Relaxed structures from a DFT study of gaseous Rh(SiH3)(CO); name: carbonyl(silyl)rhodium

They can include metastable forms and fragments. An ion may have rearranged or come apart. Learned potentials proposed many of the starting structures.

The neutral form of Rh(SiH3)(CO) (1 C, 3 H, 1 O, 1 Rh and 1 Si atoms, singlet), relaxed in ωB97X-D3(BJ):
7
pbc="F F F"
Rh 1.526 0.265 0.679
Si -0.013 -0.51 -0.754
H -1.004 -1.478 -0.214
H -0.771 0.499 -1.54
H 0.894 -1.25 -1.696
C 0.133 0.999 1.497
O -0.765 1.475 2.028

The cation of Rh(SiH3)(CO) (1 C, 3 H, 1 O, 1 Rh and 1 Si atoms, charge +1, doublet), relaxed in ωB97X-D3(BJ):
7
pbc="F F F"
Rh 1.005 -0.066 0.8
Si -0.13 -0.576 -1.025
H -1.239 -1.542 -0.969
H -0.158 0.349 -2.171
H 1.302 -1.242 -0.785
C -0.058 1.177 1.803
O -0.722 1.901 2.348

The anion of Rh(SiH3)(CO) (1 C, 3 H, 1 O, 1 Rh and 1 Si atoms, charge -1, doublet), relaxed in ωB97X-D3(BJ):
7
pbc="F F F"
Rh -0.89 -0.203 0.486
Si 1.243 0.323 -0.675
H 2.097 1.458 -0.14
H 2.298 -0.765 -0.755
H 1.186 0.723 -2.138
C -2.473 -0.629 1.343
O -3.461 -0.908 1.879
